Computed properties of TeSO4 (Ima2)

The starting structure is a guess, made by putting other elements into another crystal's structure, and relaxing or resizing it with learned potentials.

Structure relaxed by r2SCAN in the program VASP. Also run on that structure: the hybrid HSE06 (VASP). Relaxed separately: PBEsol (GPAW).

Computing times, on virtual CPUs of a shared Intel Xeon server
Method | k-points | One run
r2SCAN (VASP) | 6×6×6 | not given
PBEsol (GPAW) | 6×6×6 | 3.8 min on 4 CPUs
r2SCAN+D3(BJ) (GPAW) | 6×6×6 | 9.9 min on 8 CPUs
TASK (VASP) | 6×6×6 | not given
DSH (VASP) | 3×3×3 | not given
HSE06 (VASP) | 3×3×3 | not given
One run is the wall time to compute the 12-atom cell from scratch, at fixed geometry with those k-points, plus any analysis of its bands, orbitals and charges, which differs between methods. One run of DSH (VASP) leaves out the run for its permittivity.

Spin-orbit coupling is left out of the properties listed below, though the crystal holds Te. The formation energy's elemental references include the S8 molecule. Optical values are for the mean permittivity over polarisations, from direct transitions, broadened by 0.1 eV or more, and lack excitons, local fields and phonons. They have a k-mesh of their own (8×8×8), which can leave them a few per cent off. For HSE06 they come from the transitions of r2SCAN, all moved by the difference between the direct gaps, which can jump by a few tenths of an eV where that gap changes its k-point or its bands. The onset of absorption is not the band gap. In tests on known crystals, it was typically 23% too low in PBEsol and 8% too low in r2SCAN, but 9% too high with the hybrid HSE06. In tests on transparent crystals, the index at 589 nm was typically 11% too high in PBEsol and 6% too high in r2SCAN, and 3 or 4% off with the hybrid HSE06.

Band gap (eV): r2SCAN gives 3.53, HSE06 gives 4.36, PBEsol gives 2.99
Formation energy (eV/atom): r2SCAN gives −1.123, PBEsol gives −1.115
Volume per atom (Å³): r2SCAN gives 14.88, PBEsol gives 14.78
Onset of strong absorption (10 per μm), in eV: r2SCAN gives 3.82, HSE06 gives 4.63, PBEsol gives 3.27
Reflectance at 589 nm (%): r2SCAN gives 13.5, HSE06 gives 11.7, PBEsol gives 16.4

In r2SCAN the gap is indirect; the valence edge is mainly O p.

At 0 K, the machine-learned potential SevenNet-0 finds a vibration that is very soft or unstable.

The crystal is orthorhombic (Ima2). Its primitive cell in POSCAR format:
TeSO4
1.0
0 0 4.4434
6.5726 0 0
-3.2863 6.1156 2.2217
O S Te
8 2 2
Direct
0.1861 0.951 0.402
0.5881 0.049 0.598
0.3154 0.2557 0.0113
0.3267 0.7443 0.9887
0.8626 0.5642 0.2724
0.1349 0.4358 0.7276
0.8626 0.2081 0.2724
0.1349 0.7919 0.7276
0.1032 0.3755 0.251
0.3542 0.6245 0.749
0.8615 0.8868 0.2736
0.1351 0.1132 0.7264